Relaxed structures: Nb2WS4Se2

Sheets with different numbers of (001) layers were taken from layered Nb2WS4Se2, stacked as in the bulk. Indices refer to the conventional cell of the ordered crystal (Cm). Each sheet stands free in vacuum, and its atoms and in-plane lattice relaxed.

Nb2WS4Se2 (Cm), relaxed in r2SCAN+D3(BJ) (our DFT code):
{"group": "Cm", "cell": {"a": 5.749, "b": 9.981, "c": 6.479, "beta": 107.25}, "sites": [["Nb", "4b", 0.4995, 0.3348, 0.0001], ["S", "2a", 0.2451, 0.5, 0.7507], ["S", "2a", 0.4096, 0.5, 0.2494], ["S", "4b", 0.42, 0.1624, 0.2423], ["Se", "4b", 0.2458, 0.1637, 0.7241], ["W", "2a", 0.0047, 0.5, 0.9985]]}

Nb2WS4Se2 (Cm), relaxed in rVV10 (our DFT code):
{"group": "Cm", "cell": {"a": 5.829, "b": 10.119, "c": 6.533, "beta": 107.33}, "sites": [["Nb", "4b", 0.4996, 0.3349, 0.0006], ["S", "2a", 0.2452, 0.5, 0.7495], ["S", "2a", 0.4106, 0.5, 0.2517], ["S", "4b", 0.4202, 0.1626, 0.244], ["Se", "4b", 0.2448, 0.164, 0.7211], ["W", "2a", 0.005, 0.5, 0.999]]}

Nb2WS4Se2 (Cm), relaxed in BEEF-vdW (VASP):
{"group": "Cm", "cell": {"a": 5.791, "b": 10.053, "c": 6.871, "beta": 106.31}, "sites": [["Nb", "4b", 0.4994, 0.3349, 0.0002], ["S", "2a", 0.2505, 0.5, 0.7649], ["S", "2a", 0.4055, 0.5, 0.2362], ["S", "4b", 0.4149, 0.1625, 0.2286], ["Se", "4b", 0.2503, 0.1638, 0.7372], ["W", "2a", 0.005, 0.5, 0.9986]]}

A sheet of Nb2WS4Se2 (Cm), 1 layer, relaxed in r2SCAN+D3(BJ) (our DFT code):
9
Lattice="5.7628 0 0 -2.8814 5.0025 0 0 0 16.309" pbc="T T F"
Se -0.025 1.635 6.527
Se 2.857 3.367 6.527
S 2.912 0 6.704
W 4.773 0 8.231
Nb 1.928 1.654 8.241
Nb -0.953 3.349 8.241
S -0.029 1.623 9.735
S 2.852 3.379 9.735
S 2.923 0 9.786

A sheet of Nb2WS4Se2 (Cm), 1 layer, relaxed in rVV10 (our DFT code):
9
Lattice="5.8321 0 0 -2.9161 5.0626 0 0 0 16.309" pbc="T T F"
Se -0.024 1.657 6.496
Se 2.893 3.405 6.496
S 2.945 0 6.685
W 4.83 0 8.234
Nb 1.951 1.673 8.245
Nb -0.965 3.39 8.245
S 2.956 0 9.812
S -0.028 1.645 9.756
S 2.888 3.417 9.756

A sheet of Nb2WS4Se2 (Cm), 1 layer, relaxed in BEEF-vdW (VASP):
9
Lattice="5.7909 0 0 -2.8955 5.0267 0 0 0 16.309" pbc="T T F"
Se -0.023 1.646 6.507
Se 2.872 3.38 6.507
S 2.924 0 6.696
W 4.796 0 8.234
Nb 1.937 1.661 8.244
Nb -0.958 3.366 8.244
S -0.028 1.634 9.747
S 2.867 3.393 9.747
S 2.935 0 9.8

A sheet of Nb2WS4Se2 (Cm), 2 layers, relaxed in r2SCAN+D3(BJ) (our DFT code):
18
Lattice="5.7572 0 0 -2.8786 4.9965 0 0 0 22.5454" pbc="T T F"
Se -0.022 1.633 6.544
Se 2.857 3.363 6.544
S 2.913 0 6.718
W 4.773 0 8.252
Nb 1.928 1.651 8.258
Nb -0.951 3.345 8.258
S 2.923 0 9.799
S -0.027 1.623 9.752
S 2.852 3.373 9.752
Se 1.895 1.636 12.751
Se -0.984 3.36 12.751
S 4.827 0 12.918
W 0.931 0 14.444
Nb 3.844 1.651 14.46
Nb 0.966 3.345 14.46
S 4.841 0 16.005
S 1.889 1.621 15.957
S -0.99 3.376 15.957

A sheet of Nb2WS4Se2 (Cm), 2 layers, relaxed in rVV10 (our DFT code):
18
Lattice="5.8301 0 0 -2.915 5.0605 0 0 0 22.5454" pbc="T T F"
Se -0.021 1.656 6.488
Se 2.894 3.404 6.488
S 2.948 0 6.675
W 4.832 0 8.231
Nb 1.953 1.672 8.236
Nb -0.962 3.389 8.236
S 2.957 0 9.801
S -0.026 1.647 9.75
S 2.889 3.414 9.75
Se 1.92 1.66 12.744
Se -0.995 3.4 12.744
S 4.886 0 12.923
W 0.942 0 14.471
Nb 3.893 1.671 14.489
Nb 0.978 3.389 14.489
S 1.914 1.643 16.004
S -1.001 3.417 16.004
S 4.9 0 16.056

A sheet of Nb2WS4Se2 (Cm), 2 layers, relaxed in BEEF-vdW (VASP):
18
Lattice="5.791 0 0 -2.8955 5.0264 0 0 0 22.5454" pbc="T T F"
Se -0.023 1.646 6.302
Se 2.872 3.381 6.302
S 2.925 0 6.49
W 4.797 0 8.031
Nb 1.937 1.661 8.039
Nb -0.958 3.366 8.039
S -0.028 1.634 9.543
S 2.867 3.392 9.543
S 2.935 0 9.595
Se 1.91 1.647 12.949
Se -0.986 3.379 12.949
S 4.856 0 13.134
W 0.938 0 14.672
Nb 3.87 1.661 14.685
Nb 0.975 3.366 14.685
S 4.869 0 16.242
S 1.904 1.633 16.19
S -0.991 3.393 16.19
